Fr8Pd4SbAs3 (Imm2)

This crystal was built from Fr2PdAs (Amm2; itself a constructed crystal) by replacing 25% of the As by Sb in an ordered pattern.

We optimised the atoms and lattice with plane-wave r2SCAN in VASP, keeping the symmetry. For comparison we relaxed it with PBEsol (VASP) and the machine-learned potential PET-MAD-S 1.6.

Computing times, on virtual CPUs of a shared Intel Xeon server
Method | k-points | One run
r2SCAN (VASP) | 5×5×5 | 4.5 min on 16 CPUs
PBEsol (VASP) | 5×5×5 | 3.6 min on 12 CPUs
PET-MAD-S 1.6 | n/a | under 1 s on 1 CPU
One run is the wall time to compute the 16-atom cell from scratch, at fixed geometry with those k-points, plus any analysis of its bands, orbitals and charges, which differs between methods.

The density of states is a broadened average over interpolated bands, and can be 20% or more from the value at the Fermi level itself.

Property | r2SCAN | PBEsol | PET-MAD-S 1.6
Formation energy (eV/atom) | −0.409 | −0.278 | −0.430
Volume per atom (Å³) | 39.87 | 37.67 | 37.40
Bulk modulus (GPa) | n/a | n/a | 22
Density of states within 0.4 eV of E_F (states/eV per atom) | 0.57 | 0.60 | n/a

It has no band gap in r2SCAN, and the states at the Fermi level are mainly Pd d and As p.

At 0 K, PET-MAD-S 1.6 finds no imaginary vibration in a supercell of 32 atoms. Its r2SCAN energy of mixing from Fr2PdAs and Fr2PdSb in the Amm2 structure is −7 meV/atom.

The crystal is orthorhombic (Imm2). Its primitive cell in POSCAR format:
Fr8Pd4SbAs3
1.0
0 0 -7.6634
-7.1638 5.8105 -3.8317
7.1638 5.8105 -3.8317
Sb As Pd Fr
1 3 4 8
Direct
0.506 0 0
0.4722 0.5 0.5
0.0743 0.742 0.258
0.0743 0.258 0.742
0.3153 0.8487 0.1513
0.3282 0.3546 0.6454
0.3282 0.6454 0.3546
0.3153 0.1513 0.8487
0.8327 0.6638 0.6638
0.8413 0.1666 0.1666
0.1604 0.3362 0.3362
0.1745 0.8334 0.8334
0.4863 0.9254 0.4198
0.4863 0.4198 0.9254
0.8315 0.5802 0.0746
0.8315 0.0746 0.5802